Relaxed structures: Fm-3m CaS(100) on Fd-3m C(100)

5 cells of CaS(100) on 13 of C(100), with [031] along [015]; the film is strained by +0.9% and +0.9% in the plane and −0.1% along its normal. The learned potential PET-MAD placed the film on the substrate, for up to three pairs of terminations. DFT then relaxed up to 6 Å on each side of the interface, with the rest of the substrate held and the rest of the film rigid, and the same atoms of each slab alone.

The interface (208 C, 35 Ca, 26 H and 35 S atoms), relaxed in r2SCAN+rVV10:
304
Lattice="-7.5494 -5.0329 0 5.0329 -7.5494 0 0 0 48" pbc="T T F"
H -2.762 -11.323 7.111
H -2.762 -8.806 7.111
H -0.246 -8.806 7.111
H 2.271 -8.806 7.111
H -5.279 -6.29 7.111
H -2.762 -6.29 7.111
H -0.246 -6.29 7.111
H 2.271 -6.29 7.111
H -5.279 -3.773 7.111
H -2.762 -3.773 7.111
H -0.246 -3.773 7.111
H 2.271 -3.773 7.111
H -0.246 -1.257 7.111
H -1.362 -11.327 7.876
H -3.878 -8.81 7.876
H -1.362 -8.81 7.876
H 1.155 -8.81 7.876
H -6.395 -6.294 7.876
H -3.878 -6.294 7.876
H -1.362 -6.294 7.876
H 1.155 -6.294 7.876
H 3.671 -6.294 7.876
H -3.878 -3.777 7.876
H -1.362 -3.777 7.876
H 1.155 -3.777 7.876
H -1.362 -1.261 7.876
C -2.368 -11.323 8.128
C -4.884 -8.807 8.128
C -2.368 -8.807 8.128
C 0.149 -8.807 8.128
C 2.665 -8.807 8.128
C -4.884 -6.29 8.128
C -2.368 -6.29 8.128
C 0.149 -6.29 8.128
C 2.665 -6.29 8.128
C -4.884 -3.774 8.128
C -2.368 -3.774 8.128
C 0.148 -3.774 8.128
C 0.149 -1.257 8.128
C -2.522 -10.065 8.963
C -0.005 -10.065 8.963
C -5.038 -7.549 8.963
C -2.522 -7.549 8.963
C -0.005 -7.549 8.963
C 2.511 -7.549 8.963
C 5.028 -7.549 8.963
C -5.038 -5.032 8.963
C -2.522 -5.032 8.963
C -0.005 -5.032 8.963
C 2.511 -5.032 8.963
C -2.522 -2.516 8.963
C -0.005 -2.516 8.963
C -3.776 -10.065 9.862
C -1.26 -10.065 9.862
C 1.257 -10.065 9.862
C -3.776 -7.549 9.862
C -1.26 -7.549 9.862
C 1.257 -7.549 9.862
C 3.773 -7.549 9.862
C -6.293 -5.032 9.862
C -3.776 -5.032 9.862
C -1.26 -5.032 9.862
C 1.257 -5.032 9.862
C -1.26 -2.516 9.862
C 1.257 -2.516 9.862
C -1.258 -11.324 10.745
C -3.774 -8.808 10.745
C -1.258 -8.808 10.745
C 1.259 -8.808 10.745
C -6.291 -6.291 10.745
C -3.774 -6.291 10.745
C -1.258 -6.291 10.745
C 1.259 -6.291 10.745
C 3.775 -6.291 10.745
C -3.774 -3.775 10.745
C -1.258 -3.775 10.745
C 1.259 -3.775 10.745
C -1.258 -1.258 10.745
C -2.516 -11.324 11.633
C -2.516 -8.808 11.633
C 0 -8.808 11.633
C 2.516 -8.808 11.633
C -5.033 -6.292 11.633
C -2.516 -6.292 11.633
C 0 -6.292 11.633
C 2.516 -6.291 11.633
C -5.033 -3.775 11.633
C -2.517 -3.775 11.633
C 0 -3.775 11.633
C 2.516 -3.775 11.633
C 0 -1.259 11.633
C -2.516 -10.066 12.519
C 0 -10.066 12.519
C -5.033 -7.549 12.519
C -2.516 -7.549 12.519
C 0 -7.549 12.519
C 2.517 -7.549 12.519
C -5.033 -5.033 12.519
C -2.516 -5.033 12.519
C 0 -5.033 12.519
C 2.517 -5.033 12.519
C -2.516 -2.517 12.519
C 0 -2.517 12.519
C 0 0 12.519
C -3.775 -10.066 13.409
C -1.258 -10.066 13.409
C -3.775 -7.549 13.409
C -1.258 -7.549 13.409
C 1.258 -7.549 13.409
C 3.775 -7.549 13.409
C -6.291 -5.033 13.409
C -3.775 -5.033 13.409
C -1.258 -5.033 13.409
C 1.258 -5.033 13.409
C -3.775 -2.516 13.409
C -1.258 -2.517 13.409
C 1.258 -2.517 13.409
C -1.258 -11.324 14.298
C -3.775 -8.808 14.298
C -1.258 -8.808 14.298
C 1.258 -8.808 14.298
C -6.291 -6.291 14.298
C -3.775 -6.291 14.298
C -1.258 -6.291 14.298
C 1.258 -6.291 14.298
C 3.775 -6.291 14.298
C -3.775 -3.775 14.298
C -1.258 -3.775 14.298
C 1.258 -3.775 14.298
C -1.258 -1.258 14.298
C -2.516 -11.324 15.188
C -2.517 -8.808 15.188
C 0 -8.808 15.188
C 2.517 -8.808 15.188
C -5.033 -6.291 15.188
C -2.516 -6.291 15.188
C 0 -6.291 15.188
C 2.517 -6.291 15.188
C -5.033 -3.775 15.188
C -2.516 -3.775 15.188
C 0 -3.775 15.188
C 2.517 -3.775 15.188
C 0 -1.258 15.188
C -2.516 -10.066 16.078
C 0 -10.066 16.078
C -5.033 -7.549 16.078
C -2.516 -7.549 16.078
C 0 -7.549 16.078
C 2.517 -7.549 16.078
C -5.033 -5.033 16.078
C -2.516 -5.033 16.078
C 0 -5.033 16.078
C 2.517 -5.033 16.078
C -2.516 -2.517 16.078
C 0 -2.517 16.078
C 0 0 16.078
C -3.775 -10.066 16.968
C -1.258 -10.066 16.968
C -3.775 -7.549 16.968
C -1.258 -7.549 16.968
C 1.258 -7.549 16.968
C 3.775 -7.549 16.968
C -6.291 -5.033 16.968
C -3.775 -5.033 16.968
C -1.258 -5.033 16.968
C 1.258 -5.033 16.968
C -3.775 -2.516 16.968
C -1.258 -2.517 16.968
C 1.258 -2.517 16.968
C -1.251 -11.327 17.853
C -3.78 -8.805 17.852
C -1.255 -8.806 17.85
C 1.258 -8.806 17.861
C -6.289 -6.294 17.858
C -3.781 -6.29 17.852
C -1.251 -6.287 17.858
C 1.26 -6.298 17.869
C 3.767 -6.291 17.851
C -3.781 -3.766 17.865
C -1.255 -3.777 17.855
C 1.259 -3.774 17.861
C -1.256 -1.263 17.857
C -2.517 -11.339 18.714
C -2.518 -8.827 18.713
C -2.52 -6.26 18.715
C 0.004 -3.795 18.743
C -2.515 -3.748 18.744
C 0.007 -1.252 18.739
C -5.035 -8.771 18.765
C 0 -8.774 18.762
C 2.517 -8.837 18.752
C -5.035 -6.322 18.766
C 0.007 -6.311 18.779
C 2.515 -6.288 18.756
C -5.039 -3.776 18.767
C -2.522 -7.542 19.51
C -2.514 -12.521 19.64
C -2.52 -10.159 19.614
C -0.007 -9.978 19.631
C 2.521 -7.622 19.609
C -5.043 -5.131 19.646
C -2.518 -4.933 19.63
C 2.515 -4.931 19.64
C 0.004 -2.525 19.575
C -5.042 -7.544 19.75
C -0.002 -7.539 19.74
C 0.006 -5.106 19.668
C -2.508 -2.543 19.699
C 3.773 -7.556 20.526
C -3.684 -7.544 20.55
C -1.35 -7.544 20.546
C -1.173 -2.543 20.527
C -3.768 -10.065 20.559
C -1.262 -10.068 20.553
C 1.228 -10.04 20.604
C 1.324 -7.59 20.628
C -6.315 -5.06 20.58
C -3.781 -5.031 20.575
C -1.251 -5.001 20.567
C 1.27 -5.018 20.588
C 1.151 -2.497 20.596
C -0.726 -11.327 21.24
C -3.22 -8.819 21.241
C -1.822 -8.812 21.207
C -1.82 -6.275 21.22
C 1.834 -6.286 21.246
C 3.239 -6.289 21.213
C -4.357 -3.779 21.222
C -3.214 -6.272 21.255
C -0.88 -1.264 21.32
C -0.852 -3.77 21.394
C 0.78 -3.768 21.399
C 0.8 -1.25 21.425
C 1.284 -8.832 21.538
S 2.747 -8.904 22.656
S 1.422 -3.655 23.233
Ca -0.029 -9.87 23.596
Ca -1.394 -4.511 23.64
Ca -6.638 -5.727 23.75
Ca -3.279 -7.799 23.767
Ca 2.145 -6.322 23.878
S -2.697 -10.704 23.962
S -0.553 -7.137 23.99
S -4.046 -5.051 24.061
S -6.938 -5.925 26.646
S -1.32 -4.278 26.647
Ca -2.595 -10.642 26.67
S 0.192 -9.86 26.667
S -3.425 -7.891 26.672
Ca -0.625 -7.122 26.686
S 2.164 -6.37 26.69
Ca -4.108 -5.081 26.712
Ca 1.397 -3.593 26.733
Ca -2.13 -1.589 26.797
S -2.616 -10.638 29.519
Ca 0.152 -9.883 29.519
Ca -3.371 -7.87 29.519
S -0.603 -7.115 29.519
Ca 2.165 -6.36 29.519
Ca -6.894 -5.857 29.519
S -4.126 -5.102 29.519
Ca -1.358 -4.347 29.519
S 1.41 -3.592 29.519
S -2.113 -1.579 29.519
Ca -2.616 -10.638 32.358
S 0.152 -9.883 32.358
S -3.371 -7.87 32.358
Ca -0.603 -7.115 32.358
S 2.165 -6.36 32.358
S -6.894 -5.857 32.358
Ca -4.126 -5.102 32.358
S -1.358 -4.347 32.358
Ca 1.41 -3.592 32.358
Ca -2.113 -1.579 32.358
S -2.616 -10.638 35.197
Ca 0.152 -9.883 35.197
Ca -3.371 -7.87 35.197
S -0.603 -7.115 35.197
Ca 2.165 -6.36 35.197
Ca -6.894 -5.857 35.197
S -4.126 -5.102 35.197
Ca -1.358 -4.347 35.197
S 1.41 -3.592 35.197
S -2.113 -1.579 35.197
Ca -2.614 -10.637 38.046
S 0.151 -9.882 38.011
S -3.372 -7.869 38.011
Ca -0.601 -7.114 38.046
S 2.164 -6.359 38.011
S -6.895 -5.856 38.011
Ca -4.124 -5.101 38.046
S -1.359 -4.346 38.011
Ca 1.412 -3.591 38.046
Ca -2.111 -1.578 38.046
Ca 0.154 -9.883 40.793
Ca -3.37 -7.87 40.793
Ca 2.167 -6.361 40.793
Ca -6.893 -5.857 40.793
Ca -1.356 -4.347 40.793
S -2.615 -10.637 40.876
S -0.602 -7.114 40.876
S -4.125 -5.101 40.876
S 1.411 -3.591 40.876
S -2.112 -1.578 40.876

The slab of Fd-3m C(100) alone (208 C and 26 H atoms), relaxed in r2SCAN+rVV10:
234
Lattice="-7.5494 -5.0329 0 5.0329 -7.5494 0 0 0 28" pbc="T T F"
H -2.762 -11.323 6.853
H -2.762 -8.806 6.853
H -0.246 -8.806 6.853
H 2.271 -8.806 6.853
H -5.279 -6.29 6.853
H -2.762 -6.29 6.853
H -0.246 -6.29 6.853
H 2.271 -6.29 6.853
H -5.279 -3.773 6.853
H -2.762 -3.773 6.853
H -0.246 -3.773 6.853
H 2.271 -3.773 6.853
H -0.246 -1.257 6.853
H -1.362 -11.327 7.618
H -3.878 -8.81 7.618
H -1.362 -8.81 7.618
H 1.155 -8.81 7.618
H -6.395 -6.294 7.618
H -3.878 -6.294 7.618
H -1.362 -6.294 7.618
H 1.155 -6.294 7.618
H 3.671 -6.294 7.618
H -3.878 -3.777 7.618
H -1.362 -3.777 7.618
H 1.155 -3.777 7.618
H -1.362 -1.261 7.618
C -2.368 -11.323 7.87
C -4.884 -8.807 7.87
C -2.368 -8.807 7.87
C 0.149 -8.807 7.87
C 2.665 -8.807 7.87
C -4.884 -6.29 7.87
C -2.368 -6.29 7.87
C 0.149 -6.29 7.87
C 2.665 -6.29 7.87
C -4.884 -3.774 7.87
C -2.368 -3.774 7.87
C 0.148 -3.774 7.87
C 0.149 -1.257 7.87
C -2.522 -10.065 8.705
C -0.005 -10.065 8.705
C -5.038 -7.549 8.705
C -2.522 -7.549 8.705
C -0.005 -7.549 8.705
C 2.511 -7.549 8.705
C 5.028 -7.549 8.705
C -5.038 -5.032 8.705
C -2.522 -5.032 8.705
C -0.005 -5.032 8.705
C 2.511 -5.032 8.705
C -2.522 -2.516 8.705
C -0.005 -2.516 8.705
C -3.776 -10.065 9.604
C -1.26 -10.065 9.604
C 1.257 -10.065 9.604
C -3.776 -7.549 9.604
C -1.26 -7.549 9.604
C 1.257 -7.549 9.604
C 3.773 -7.549 9.604
C -6.293 -5.032 9.604
C -3.776 -5.032 9.604
C -1.26 -5.032 9.604
C 1.257 -5.032 9.604
C -1.26 -2.516 9.604
C 1.257 -2.516 9.604
C -1.258 -11.324 10.487
C -3.774 -8.808 10.487
C -1.258 -8.808 10.487
C 1.259 -8.808 10.487
C -6.291 -6.291 10.487
C -3.774 -6.291 10.487
C -1.258 -6.291 10.487
C 1.259 -6.291 10.487
C 3.775 -6.291 10.487
C -3.774 -3.775 10.487
C -1.258 -3.775 10.487
C 1.259 -3.775 10.487
C -1.258 -1.258 10.487
C -2.516 -11.324 11.375
C -2.516 -8.808 11.375
C 0 -8.808 11.375
C 2.516 -8.808 11.375
C -5.033 -6.292 11.375
C -2.516 -6.292 11.375
C 0 -6.292 11.375
C 2.516 -6.291 11.375
C -5.033 -3.775 11.375
C -2.517 -3.775 11.375
C 0 -3.775 11.375
C 2.516 -3.775 11.375
C 0 -1.259 11.375
C -2.516 -10.066 12.261
C 0 -10.066 12.261
C -5.033 -7.549 12.261
C -2.516 -7.549 12.261
C 0 -7.549 12.261
C 2.517 -7.549 12.261
C -5.033 -5.033 12.261
C -2.516 -5.033 12.261
C 0 -5.033 12.261
C 2.517 -5.033 12.261
C -2.516 -2.517 12.261
C 0 -2.517 12.261
C 0 0 12.261
C -3.775 -10.066 13.15
C -1.258 -10.066 13.15
C -3.775 -7.549 13.15
C -1.258 -7.549 13.15
C 1.258 -7.549 13.15
C 3.775 -7.549 13.15
C -6.291 -5.033 13.15
C -3.775 -5.033 13.15
C -1.258 -5.033 13.15
C 1.258 -5.033 13.15
C -3.775 -2.516 13.15
C -1.258 -2.517 13.15
C 1.258 -2.517 13.15
C -1.258 -11.324 14.04
C -3.775 -8.808 14.04
C -1.258 -8.808 14.04
C 1.258 -8.808 14.04
C -6.291 -6.291 14.04
C -3.775 -6.291 14.04
C -1.258 -6.291 14.04
C 1.258 -6.291 14.04
C 3.775 -6.291 14.04
C -3.775 -3.775 14.04
C -1.258 -3.775 14.04
C 1.258 -3.775 14.04
C -1.258 -1.258 14.04
C -2.516 -11.324 14.93
C -2.517 -8.808 14.93
C 0 -8.808 14.93
C 2.517 -8.808 14.93
C -5.033 -6.291 14.93
C -2.516 -6.291 14.93
C 0 -6.291 14.93
C 2.517 -6.291 14.93
C -5.033 -3.775 14.93
C -2.516 -3.775 14.93
C 0 -3.775 14.93
C 2.517 -3.775 14.93
C 0 -1.258 14.93
C -2.516 -10.066 15.82
C 0 -10.066 15.82
C -5.033 -7.549 15.82
C -2.516 -7.549 15.82
C 0 -7.549 15.82
C 2.517 -7.549 15.82
C -5.033 -5.033 15.82
C -2.516 -5.033 15.82
C 0 -5.033 15.82
C 2.517 -5.033 15.82
C -2.516 -2.517 15.82
C 0 -2.517 15.82
C 0 0 15.82
C -3.775 -10.066 16.709
C -1.258 -10.066 16.709
C -3.775 -7.549 16.709
C -1.258 -7.549 16.709
C 1.258 -7.549 16.709
C 3.775 -7.549 16.709
C -6.291 -5.033 16.709
C -3.775 -5.033 16.709
C -1.258 -5.033 16.709
C 1.258 -5.033 16.709
C -3.775 -2.516 16.709
C -1.258 -2.517 16.709
C 1.258 -2.517 16.709
C -1.252 -11.326 17.59
C -3.78 -8.806 17.597
C -1.26 -8.806 17.593
C 1.257 -8.807 17.609
C -6.286 -6.293 17.598
C -3.777 -6.29 17.598
C -1.258 -6.29 17.594
C 1.261 -6.304 17.613
C 3.77 -6.291 17.591
C -3.78 -3.763 17.612
C -1.257 -3.775 17.597
C 1.262 -3.776 17.597
C -1.255 -1.259 17.593
C -2.515 -11.324 18.448
C -5.034 -8.777 18.51
C -2.521 -8.826 18.464
C -0.008 -8.781 18.502
C 2.522 -8.835 18.505
C -5.03 -6.321 18.511
C -2.518 -6.261 18.466
C -0.005 -6.33 18.504
C 2.523 -6.29 18.509
C -5.042 -3.775 18.506
C 0.005 -3.805 18.467
C -2.516 -3.738 18.505
C 0.006 -1.239 18.464
C -2.522 -7.543 19.27
C 0.01 -2.523 19.27
C -2.505 -12.49 19.368
C -2.524 -10.157 19.369
C -0.028 -9.99 19.362
C 2.552 -7.626 19.368
C -5.031 -5.126 19.392
C -0.001 -5.143 19.387
C -2.518 -4.924 19.389
C 2.517 -4.938 19.392
C -5.032 -7.549 19.497
C -0.016 -7.548 19.471
C -2.492 -2.515 19.467
C -3.777 -10.067 20.319
C -1.273 -10.074 20.31
C -3.684 -7.546 20.319
C -1.359 -7.546 20.309
C 3.797 -7.542 20.314
C -6.286 -5.031 20.317
C -3.778 -5.018 20.332
C -1.259 -5.033 20.324
C 1.262 -5.048 20.325
C -1.153 -2.517 20.309
C 1.17 -2.52 20.319
C 1.18 -10.018 20.354
C 1.304 -7.599 20.369
C -0.71 -11.325 20.997
C -3.205 -8.823 20.988
C -1.824 -8.826 20.982
C -3.208 -6.269 20.996
C -1.83 -6.274 20.994
C 1.842 -6.303 20.988
C 3.227 -6.291 20.998
C -4.36 -3.764 20.997
C -0.684 -3.791 20.991
C 0.695 -3.796 20.995
C -0.683 -1.24 20.976
C 0.697 -1.242 20.992
C 1.415 -8.825 21.174

The strained slab of Fm-3m CaS(100) alone (35 Ca and 35 S atoms), relaxed in r2SCAN+rVV10:
70
Lattice="-7.5494 -5.0329 0 5.0329 -7.5494 0 0 0 30.24" pbc="T T F"
S -2.568 -10.622 6.603
S -0.555 -7.098 6.601
S -4.077 -5.086 6.602
S 1.461 -3.576 6.601
S -2.065 -1.562 6.601
Ca 0.2 -9.869 6.687
Ca -3.32 -7.854 6.686
Ca 2.213 -6.345 6.686
Ca -6.846 -5.842 6.686
Ca -1.309 -4.331 6.686
Ca -2.567 -10.623 9.433
Ca -0.555 -7.099 9.433
Ca -4.078 -5.087 9.434
Ca 1.459 -3.577 9.432
Ca -2.065 -1.564 9.433
S 0.2 -9.867 9.466
S -3.324 -7.854 9.466
S 2.213 -6.344 9.466
S -6.847 -5.84 9.465
S -1.312 -4.33 9.465
S -2.568 -10.622 12.282
Ca 0.2 -9.867 12.282
Ca -3.323 -7.854 12.282
S -0.555 -7.099 12.282
Ca 2.213 -6.344 12.282
Ca -6.846 -5.841 12.282
S -4.078 -5.086 12.282
Ca -1.31 -4.331 12.282
S 1.458 -3.576 12.282
S -2.065 -1.563 12.282
Ca -2.568 -10.622 15.121
S 0.2 -9.867 15.121
S -3.323 -7.854 15.121
Ca -0.555 -7.099 15.121
S 2.213 -6.344 15.121
S -6.846 -5.841 15.121
Ca -4.078 -5.086 15.121
S -1.31 -4.331 15.121
Ca 1.458 -3.576 15.121
Ca -2.065 -1.563 15.121
S -2.568 -10.622 17.96
Ca 0.2 -9.867 17.96
Ca -3.323 -7.854 17.96
S -0.555 -7.099 17.96
Ca 2.213 -6.344 17.96
Ca -6.846 -5.841 17.96
S -4.078 -5.086 17.96
Ca -1.31 -4.331 17.96
S 1.458 -3.576 17.96
S -2.065 -1.563 17.96
Ca -2.565 -10.621 20.809
S 0.2 -9.866 20.775
S -3.323 -7.853 20.775
Ca -0.552 -7.098 20.809
S 2.213 -6.343 20.775
S -6.846 -5.84 20.775
Ca -4.075 -5.085 20.809
S -1.31 -4.33 20.775
Ca 1.461 -3.575 20.809
Ca -2.062 -1.562 20.809
S -2.567 -10.621 23.639
Ca 0.202 -9.868 23.556
Ca -3.321 -7.854 23.556
S -0.553 -7.098 23.639
Ca 2.215 -6.345 23.556
Ca -6.844 -5.841 23.556
S -4.076 -5.085 23.639
Ca -1.308 -4.331 23.556
S 1.46 -3.575 23.639
S -2.063 -1.562 23.639
